Relaxed structures: In0.125Ga0.875N/In0.3125Al0.6875N on GaN(0001)

Each layer is strained to the substrate's lattice, and an alloy is one quasirandom cell.

A superlattice of the two layers (Al15Ga20In13N48), relaxed in r2SCAN:
96
Lattice="6.364 0 0 -3.182 5.5114 0 0 0 31.7181" pbc="T T T"
N 1.73 0.897 0.538
N 3.19 3.656 0.612
N 0.014 3.793 0.612
N 4.685 0.889 0.785
Ga -1.591 4.622 1.257
Ga 1.615 4.59 1.324
In 0.057 1.844 1.361
Ga 3.175 1.851 1.382
N -1.689 4.663 3.211
N 3.171 1.841 3.345
N 1.687 4.636 3.259
N 0.008 1.742 3.448
Ga 1.597 0.901 4.024
Ga 4.768 0.901 3.994
In -0.014 3.72 4.039
Ga 3.19 3.69 3.964
N 3.189 3.672 5.926
N 1.599 0.895 5.973
N 4.769 0.898 5.955
N 0 3.667 6.137
Ga -0.001 1.805 6.637
Ga 3.187 1.834 6.588
Ga 1.615 4.586 6.641
Ga -1.611 4.584 6.654
N 3.182 1.84 8.527
N -0.002 1.821 8.589
N -1.609 4.582 8.58
N 1.608 4.583 8.571
Ga 1.609 0.909 9.188
Ga 4.752 0.907 9.188
Ga 0.001 3.681 9.192
Ga 3.18 3.656 9.224
N 1.687 0.868 11.102
N 4.668 0.865 11.102
N -0.002 3.772 11.134
N 3.176 3.657 11.168
In -0.006 1.811 11.847
Ga 3.178 1.82 11.819
Ga -1.604 4.602 11.789
Ga 1.595 4.604 11.799
N -1.702 4.657 13.725
N 1.685 4.66 13.743
N 3.176 1.825 13.779
N -0.01 1.716 13.944
Ga 3.178 3.664 14.425
Ga 1.608 0.904 14.495
Ga 4.739 0.911 14.516
In -0.013 3.709 14.483
N 1.72 0.957 16.429
N 3.187 3.521 16.367
N 4.634 0.976 16.47
N -0.021 3.681 16.538
Al 3.157 1.846 17.141
In 0.014 1.799 17.28
In -1.647 4.591 17.324
In 1.633 4.573 17.28
N 3.038 1.934 19.092
N 0.122 1.911 19.428
N 1.6 4.447 19.393
N -1.607 4.588 19.467
Al 1.629 0.936 19.936
In 4.703 0.943 19.957
Al 3.167 3.645 19.98
Al 0.009 3.693 19.998
N 1.762 0.858 21.808
N 3.189 3.653 21.901
N 0.016 3.82 21.865
N 4.655 0.849 22.049
In 0.053 1.836 22.55
Al -1.572 4.606 22.482
Al 3.18 1.834 22.561
Al 1.594 4.58 22.55
N 3.161 1.84 24.43
N -1.603 4.608 24.393
N 1.595 4.587 24.446
N -0.002 1.826 24.653
Al -0.014 3.697 25.028
Al 3.184 3.664 25.015
Al 1.614 0.913 25.079
Al 4.732 0.919 25.07
N -0.026 3.718 26.843
N 1.721 0.974 26.933
N 3.194 3.541 26.879
N 4.631 0.993 26.952
Al 3.16 1.862 27.638
In 0.008 1.858 27.704
In 1.603 4.58 27.724
In -1.614 4.596 27.785
N 3.047 1.945 29.571
N 1.593 4.462 29.843
N 0.123 1.936 29.855
N -1.598 4.603 29.924
Al 1.626 0.959 30.383
In 4.717 0.96 30.417
Al 3.168 3.657 30.419
Al 0.01 3.702 30.463

A superlattice of the two layers (Al17Ga21In10N48), relaxed in r2SCAN:
96
Lattice="6.364 0 0 -3.182 5.5114 0 0 0 31.7181" pbc="T T T"
N -1.687 4.664 0.53
N 1.682 4.635 0.579
N 3.169 1.842 0.656
N 0.004 1.745 0.828
Ga 3.188 3.691 1.306
Ga 1.602 0.9 1.377
Ga 4.758 0.897 1.354
In -0.016 3.732 1.407
N 1.602 0.896 3.346
N 4.765 0.898 3.333
N 3.189 3.674 3.294
N 0 3.672 3.518
Ga -0.001 1.805 4.02
Ga 3.186 1.838 3.977
Ga -1.613 4.588 4.044
Ga 1.617 4.588 4.032
N 3.184 1.845 5.935
N 0.001 1.823 5.991
N -1.609 4.587 5.987
N 1.611 4.587 5.978
Ga 1.611 0.915 6.61
Ga 4.755 0.913 6.609
Ga 0.003 3.684 6.604
Ga 3.182 3.66 6.648
N 1.692 0.876 8.544
N 4.673 0.873 8.543
N 3.181 3.66 8.613
N 0.003 3.778 8.559
Ga -1.594 4.606 9.238
Ga 1.596 4.607 9.247
In -0.001 1.825 9.302
Ga 3.184 1.824 9.287
N -1.681 4.653 11.19
N 1.681 4.655 11.206
N 3.186 1.829 11.285
N -0.001 1.735 11.407
Ga 3.187 3.686 11.912
Ga 1.601 0.898 11.978
Ga 4.766 0.902 12.002
In -0.005 3.715 12.015
N 1.6 0.891 13.947
N 3.192 3.676 13.894
N 4.772 0.903 13.99
N -0.009 3.675 14.122
Ga 0.024 1.818 14.641
Ga 3.167 1.851 14.592
Ga 1.619 4.566 14.641
Ga -1.616 4.587 14.672
N 3.06 1.92 16.536
N 0.134 1.894 16.602
N 1.619 4.441 16.573
N -1.604 4.584 16.645
Al 1.618 0.914 17.208
In 4.757 0.909 17.24
Al 0.019 3.682 17.198
Al 3.177 3.661 17.25
N 1.735 0.845 19.095
N 0.014 3.816 19.101
N 3.184 3.664 19.186
N 4.657 0.843 19.341
Al 3.17 1.828 19.838
Al -1.573 4.597 19.776
Al 1.587 4.575 19.844
In 0.045 1.846 19.859
N 3.157 1.832 21.733
N -1.6 4.595 21.707
N 1.586 4.576 21.758
N -0.005 1.819 21.973
Al 3.181 3.655 22.336
Al 1.612 0.904 22.403
Al 4.728 0.911 22.392
Al -0.016 3.688 22.366
N 3.192 3.535 24.218
N -0.027 3.709 24.194
N 1.717 0.966 24.274
N 4.63 0.986 24.292
Al 3.158 1.856 24.988
In 0.006 1.849 25.071
In -1.617 4.589 25.145
In 1.603 4.574 25.084
N 3.044 1.941 26.945
N 0.122 1.932 27.244
N 1.593 4.457 27.219
N -1.6 4.598 27.305
Al 1.628 0.953 27.779
In 4.713 0.955 27.806
Al 3.165 3.652 27.817
Al 0.01 3.702 27.858
N 1.756 0.877 29.672
N 0.015 3.828 29.742
N 3.187 3.657 29.757
N 4.65 0.867 29.911
Al -1.586 4.622 30.34
In 0.049 1.842 30.449
Al 1.606 4.596 30.41
Al 3.177 1.844 30.453
